Relaxed crystal structures

MgNiSn (Pnma), relaxed in r2SCAN:
{"group": "Pnma", "cell": {"a": 7.02, "b": 4.428, "c": 6.998}, "sites": [["Mg", "4c", -0.0324, 0.25, 0.7022], ["Ni", "4c", 0.1429, 0.25, 0.0416], ["Sn", "4c", 0.7898, 0.25, 0.1229]]}
